Relaxed structures: Fm-3m NaCl(100) on P42/nmc ZrO2(001)

4 cells of NaCl(100) on 5 of ZrO2(001), with [01-1] along [120]; the film is strained by +2.4% and +2.4% in the plane and −0.8% along its normal. The learned potential PET-MAD placed the film on the substrate, for up to three pairs of terminations. DFT then relaxed up to 6 Å on each side of the interface, with the rest of the substrate held and the rest of the film rigid, and the same atoms of each slab alone.

The interface (28 Cl, 28 Na, 70 O and 35 Zr atoms), relaxed in r2SCAN+rVV10:
161
Lattice="3.5958 7.1917 0 -7.1917 3.5958 0 0 0 50.4" pbc="T T F"
O -5.412 3.603 6.858
O -1.817 3.603 6.858
O 1.779 3.603 6.858
O -1.817 7.199 6.858
O 1.779 7.199 6.858
Zr -1.815 1.804 7.806
Zr -5.41 5.4 7.806
Zr -1.815 5.4 7.806
Zr 1.781 5.4 7.806
Zr -1.815 8.995 7.806
O -3.612 1.808 8.743
O -0.016 1.808 8.743
O -3.612 5.404 8.743
O -0.016 5.404 8.743
O -3.612 9 8.743
O -5.41 3.605 9.475
O -1.815 3.605 9.475
O 1.781 3.605 9.475
O -1.815 7.201 9.475
O 1.781 7.201 9.475
Zr -3.615 3.597 10.446
Zr -0.019 3.597 10.446
Zr -3.615 7.193 10.446
Zr -0.019 7.193 10.446
Zr 3.577 7.193 10.446
O -0.006 1.799 11.451
O -3.602 5.395 11.451
O -0.006 5.395 11.451
O -3.602 8.991 11.451
O -0.006 8.991 11.451
O -5.395 3.596 12.055
O -1.799 3.596 12.055
O 1.796 3.596 12.055
O -1.8 7.192 12.055
O 1.796 7.192 12.055
Zr -1.798 1.798 13.065
Zr -5.394 5.394 13.065
Zr -1.798 5.394 13.065
Zr 1.798 5.394 13.065
Zr -1.798 8.99 13.065
O -3.596 1.798 14.106
O 0 1.798 14.106
O -3.596 5.394 14.106
O 0 5.394 14.106
O -3.596 8.99 14.106
O -5.394 3.596 14.624
O -1.798 3.596 14.624
O 1.798 3.596 14.624
O -1.798 7.192 14.624
O 1.798 7.192 14.624
Zr 0 0 15.666
Zr -3.596 3.596 15.666
Zr 0 3.596 15.666
Zr -3.596 7.192 15.666
Zr 0 7.192 15.666
O -3.596 1.798 16.707
O 0 1.798 16.707
O -3.596 5.394 16.707
O 0 5.394 16.707
O -3.596 8.99 16.707
O -5.394 3.596 17.225
O -1.798 3.596 17.225
O 1.798 3.596 17.225
O -1.798 7.192 17.225
O 1.798 7.192 17.225
Zr -1.798 1.798 18.266
Zr -5.394 5.394 18.266
Zr -1.798 5.394 18.266
Zr 1.798 5.394 18.266
Zr -1.798 8.99 18.266
O -3.594 1.8 19.266
O 0 1.791 19.284
O -3.593 5.394 19.285
O -0.005 5.406 19.284
O -3.597 8.999 19.277
O -5.405 3.597 19.871
O -1.805 3.621 19.914
O 1.789 3.606 19.86
O -1.805 7.179 19.914
O 1.795 7.194 19.859
Zr -0.007 0.02 20.893
Zr -3.619 3.639 20.875
Zr 0.018 3.655 20.888
Zr -3.618 7.143 20.892
Zr 0.023 7.168 20.863
O -3.88 5.382 21.834
O -3.614 8.953 21.848
O -0.079 8.996 21.828
O -0.119 1.862 21.857
O 0.071 5.42 21.858
O -5.596 3.606 22.584
O 1.725 3.609 22.594
O 1.831 7.208 22.55
O -1.915 3.749 22.709
O -1.919 7.043 22.693
Zr -1.903 1.842 23.449
Zr -1.842 8.957 23.428
Zr -5.55 5.41 23.517
Zr 1.855 5.401 23.501
Zr -1.832 5.412 23.857
O -0.09 8.917 24.376
O -0.199 1.959 24.494
O -3.83 5.242 24.497
O 0.143 5.531 24.486
O -3.535 8.908 24.499
Cl -1.794 5.673 26.614
Cl 1.843 3.732 26.832
Na -0.637 2.636 26.904
Na -4.328 4.596 26.912
Na 0.916 6.456 26.928
Na -2.775 8.33 26.907
Cl -6.993 3.699 27.077
Cl -3.316 1.994 27.221
Cl -0.715 2.876 29.732
Na -7.033 3.735 29.749
Cl -4.318 4.674 29.727
Na -1.654 5.524 29.74
Cl 1.021 6.393 29.714
Na -5.247 7.327 29.685
Cl -2.557 8.186 29.706
Na -3.434 1.944 29.807
Cl -3.44 1.937 32.497
Na -0.743 2.835 32.497
Cl -7.036 3.734 32.497
Na -4.339 4.633 32.497
Cl -1.642 5.532 32.497
Na 1.055 6.431 32.497
Cl -5.238 7.33 32.497
Na -2.541 8.229 32.497
Na -3.44 1.937 35.252
Cl -0.743 2.835 35.252
Na -7.036 3.734 35.252
Cl -4.339 4.633 35.252
Na -1.642 5.532 35.252
Cl 1.055 6.431 35.252
Na -5.238 7.33 35.252
Cl -2.541 8.229 35.252
Cl -3.44 1.937 38.006
Na -0.743 2.835 38.006
Cl -7.036 3.734 38.006
Na -4.339 4.633 38.006
Cl -1.642 5.532 38.006
Na 1.055 6.431 38.006
Cl -5.238 7.33 38.006
Na -2.541 8.229 38.006
Na -3.428 1.944 40.782
Cl -0.743 2.836 40.751
Na -7.024 3.742 40.782
Cl -4.339 4.634 40.751
Na -1.63 5.54 40.782
Cl 1.054 6.432 40.751
Na -5.226 7.338 40.782
Cl -2.541 8.23 40.751
Na -0.741 2.838 43.467
Na -4.337 4.636 43.467
Na 1.057 6.434 43.467
Na -2.539 8.232 43.467
Cl -3.439 1.937 43.567
Cl -7.035 3.735 43.567
Cl -1.641 5.532 43.567
Cl -5.237 7.33 43.567

The strained slab of Fm-3m NaCl(100) alone (28 Cl and 28 Na atoms), relaxed in r2SCAN+rVV10:
56
Lattice="3.5958 7.1917 0 -7.1917 3.5958 0 0 0 30.24" pbc="T T F"
Cl -3.416 1.936 6.809
Cl -7.013 3.727 6.81
Cl -1.623 5.535 6.805
Cl -5.219 7.327 6.805
Na -0.722 2.835 6.907
Na -4.313 4.633 6.905
Na 1.075 6.427 6.909
Na -2.519 8.238 6.907
Na -3.42 1.936 9.584
Cl -0.726 2.836 9.619
Na -7.011 3.732 9.583
Cl -4.32 4.63 9.62
Na -1.622 5.532 9.588
Cl 1.076 6.428 9.62
Na -5.217 7.327 9.584
Cl -2.522 8.225 9.621
Cl -3.423 1.932 12.365
Na -0.726 2.831 12.365
Cl -7.019 3.73 12.365
Na -4.322 4.629 12.365
Cl -1.625 5.528 12.365
Na 1.072 6.427 12.365
Cl -5.221 7.326 12.365
Na -2.524 8.225 12.365
Na -3.423 1.932 15.12
Cl -0.726 2.831 15.12
Na -7.019 3.73 15.12
Cl -4.322 4.629 15.12
Na -1.625 5.528 15.12
Cl 1.072 6.427 15.12
Na -5.221 7.326 15.12
Cl -2.524 8.225 15.12
Cl -3.423 1.932 17.874
Na -0.726 2.831 17.874
Cl -7.019 3.73 17.874
Na -4.322 4.629 17.874
Cl -1.625 5.528 17.874
Na 1.072 6.427 17.874
Cl -5.221 7.326 17.874
Na -2.524 8.225 17.874
Na -3.411 1.94 20.649
Cl -0.726 2.832 20.618
Na -7.007 3.738 20.649
Cl -4.322 4.63 20.618
Na -1.613 5.536 20.649
Cl 1.072 6.427 20.618
Na -5.209 7.334 20.649
Cl -2.524 8.225 20.618
Na -0.724 2.834 23.334
Na -4.32 4.632 23.334
Na 1.074 6.429 23.334
Na -2.522 8.227 23.334
Cl -3.422 1.932 23.435
Cl -7.018 3.73 23.435
Cl -1.624 5.528 23.435
Cl -5.22 7.326 23.435
